Relaxed structures: Hg0.375Zn0.625S/ZnS0.625Se0.375 on Hg0.375Zn0.625S(110)

Each layer is strained to the substrate's lattice, and an alloy is one quasirandom cell.

Bulk Hg0.375Zn0.625S, strained in its (110) plane (Hg0.375Zn0.625S), relaxed in r2SCAN+rVV10:
{"group": "Pm", "cell": {"a": 7.881, "b": 7.846, "c": 11.146, "beta": 90.0}, "sites": [["Hg", "1a", 0.9864, 0, 0.5014], ["Hg", "1b", 0.5055, 0.5, 0.5116], ["Hg", "1b", 0.9869, 0.5, 0.5065], ["Hg", "1b", 0.9988, 0.5, 0.9922], ["Hg", "2c", 0.2573, 0.2441, 0.2394], ["S", "1a", 0.2505, 0, 0.8819], ["S", "1a", 0.2647, 0, 0.3892], ["S", "1a", 0.7281, 0, 0.3664], ["S", "1a", 0.7509, 0, 0.8755], ["S", "1b", 0.2486, 0.5, 0.376], ["S", "1b", 0.2691, 0.5, 0.8679], ["S", "1b", 0.7337, 0.5, 0.8623], ["S", "1b", 0.7458, 0.5, 0.3542], ["S", "2c", 0.0008, 0.2486, 0.65], ["S", "2c", 0.5031, 0.2314, 0.6377], ["S", "2c", 0.5173, 0.2499, 0.1078], ["S", "2c", 0.9836, 0.233, 0.1219], ["Zn", "1a", 0.5043, 0, 0.5064], ["Zn", "1a", 0.5054, 0, 0.9928], ["Zn", "1a", 0.9956, 0, 0.9943], ["Zn", "1b", 0.5063, 0.5, 0.9932], ["Zn", "2c", 0.2563, 0.2439, 0.7575], ["Zn", "2c", 0.7437, 0.246, 0.2438], ["Zn", "2c", 0.7476, 0.2444, 0.7561]]}

Bulk ZnS0.625Se0.375, strained in its (110) plane (ZnS0.625Se0.375), relaxed in r2SCAN+rVV10:
{"group": "Pm", "cell": {"a": 7.881, "b": 7.639, "c": 11.146, "beta": 90.0}, "sites": [["S", "1a", 0.2464, 0, 0.3725], ["S", "1b", 0.2473, 0.5, 0.3731], ["S", "1b", 0.2478, 0.5, 0.8795], ["S", "1b", 0.753, 0.5, 0.373], ["S", "2c", 0.0025, 0.2527, 0.1295], ["S", "2c", 0.0028, 0.2526, 0.6227], ["S", "2c", 0.4975, 0.2527, 0.1296], ["Se", "1a", 0.2482, 0, 0.8793], ["Se", "1a", 0.7519, 0, 0.8796], ["Se", "1a", 0.7527, 0, 0.3733], ["Se", "1b", 0.7517, 0.5, 0.8797], ["Se", "2c", 0.4976, 0.2526, 0.6234], ["Zn", "1a", 0.0004, 0, 0.0108], ["Zn", "1a", 0.0083, 0, 0.5015], ["Zn", "1a", 0.4907, 0, 0.4914], ["Zn", "1a", 0.4997, 0, 0.0092], ["Zn", "1b", 0.0004, 0.5, 0.4957], ["Zn", "1b", 0.0082, 0.5, 0.0047], ["Zn", "1b", 0.4914, 0.5, 0.0032], ["Zn", "1b", 0.5001, 0.5, 0.4858], ["Zn", "2c", 0.2421, 0.2586, 0.7501], ["Zn", "2c", 0.249, 0.2506, 0.25], ["Zn", "2c", 0.7509, 0.2583, 0.2444], ["Zn", "2c", 0.7583, 0.2503, 0.7441]]}

A superlattice of the two layers (12 Hg, 52 S, 12 Se and 52 Zn atoms), relaxed in r2SCAN:
128
Lattice="7.8814 0 0 0 11.146 0 0 0 30.97" pbc="T T T"
S 1.96 4.039 0.858
Hg 7.832 5.581 0.968
S 5.795 9.643 1.008
S 2.095 9.68 1.048
Zn 3.961 11.089 0.954
Hg 7.873 11.118 0.968
S 5.915 3.908 1.118
Hg 3.973 5.569 1.114
Hg 2.025 2.616 2.944
S 0.001 7.202 2.928
S 4.076 1.15 2.981
Zn 2.01 8.414 3.028
Zn 5.889 8.414 3
S 7.752 1.31 3.142
Zn 5.863 2.659 3.077
S 3.959 7.083 3.139
S 2.085 4.298 4.862
Hg 7.774 5.564 4.904
S 5.916 9.707 4.943
Zn 3.976 11.02 4.945
S 5.734 4.06 4.97
Zn 3.966 5.623 4.959
S 1.971 9.776 4.953
Zn 7.849 11.029 4.96
S 7.754 1.315 6.781
Hg 2.022 2.657 6.794
S 3.954 7.056 6.787
S 4.064 1.165 6.896
Zn 5.86 2.669 6.873
S 0.002 7.186 6.884
Zn 2.01 8.394 6.861
Zn 5.887 8.372 6.857
S 1.95 4.129 8.848
S 5.879 3.897 8.864
Hg 3.972 5.64 8.898
Hg 7.775 5.601 8.872
S 2.11 9.633 8.863
S 5.781 9.574 8.853
Zn 3.979 11.025 8.856
Hg 7.867 11.033 8.887
S 4.075 1.138 10.827
Zn 5.858 2.658 10.844
S 7.88 7.208 10.841
Hg 2.029 2.609 10.86
Zn 2.013 8.407 10.868
Zn 5.886 8.405 10.861
S 7.749 1.299 11.003
S 3.961 7.077 10.984
S 5.743 4.067 12.728
S 2.085 4.302 12.762
Zn 3.968 5.624 12.806
Hg 7.78 5.57 12.799
S 5.914 9.688 12.804
S 1.97 9.761 12.8
Zn 3.977 11.022 12.807
Zn 7.843 11.028 12.842
S 4.056 1.263 14.689
S 7.755 1.308 14.691
Hg 1.976 2.711 14.732
Zn 5.886 2.732 14.66
S 3.943 6.991 14.699
Zn 5.901 8.312 14.696
Zn 1.992 8.368 14.707
S 0.012 7.08 14.861
S 5.924 4.19 16.517
Zn 3.962 5.529 16.537
Zn 0.047 0.028 16.636
S 1.967 9.811 16.579
Se 5.916 9.782 16.636
Zn 3.893 0.012 16.664
S 1.962 4.302 16.732
Zn 7.866 5.581 16.659
Zn 5.915 2.777 18.398
Zn 1.913 8.398 18.445
S 0.022 1.488 18.472
S 3.921 1.488 18.492
Zn 1.968 2.839 18.547
Se 3.931 6.99 18.484
S 0.025 6.983 18.553
Zn 5.984 8.31 18.557
Zn 0.005 0.173 20.411
Zn 3.941 0.155 20.437
Se 5.936 4.191 20.403
Zn 3.873 5.515 20.407
Se 1.959 9.851 20.417
Se 5.928 9.86 20.437
S 1.948 4.191 20.462
Zn 0.07 5.622 20.454
S 0.021 1.488 22.348
Se 3.927 6.994 22.339
Zn 5.978 8.346 22.347
S 3.926 1.484 22.374
Zn 1.969 2.822 22.359
Zn 5.919 2.771 22.396
S 0.023 6.993 22.365
Zn 1.914 8.411 22.399
Zn 0.064 0.097 24.232
S 1.956 4.211 24.244
Zn 3.95 5.466 24.234
Zn 0.006 5.57 24.239
Zn 3.881 0.069 24.264
S 5.939 4.202 24.252
S 1.955 9.844 24.254
Se 5.93 9.841 24.27
S 0.023 1.502 26.107
S 3.927 1.496 26.147
Zn 1.969 2.838 26.137
Zn 5.922 2.782 26.119
S 0.03 6.974 26.13
Se 3.926 6.986 26.135
Zn 1.913 8.402 26.108
Zn 5.985 8.319 26.18
Zn 0.003 0.161 28.012
Zn 3.944 0.138 28.064
S 1.951 4.187 28.059
Se 5.932 4.192 28.129
Zn 3.874 5.507 28.063
Zn 0.068 5.628 28.061
Se 1.959 9.856 28.076
Se 5.931 9.86 28.077
S 0.011 1.498 29.911
Zn 1.996 2.752 29.923
Se 3.942 7.048 29.93
S 0.014 7.096 29.887
S 3.934 1.388 30.049
Zn 5.967 8.403 30.026
Zn 5.891 2.711 30.089
Zn 1.931 8.421 30.063
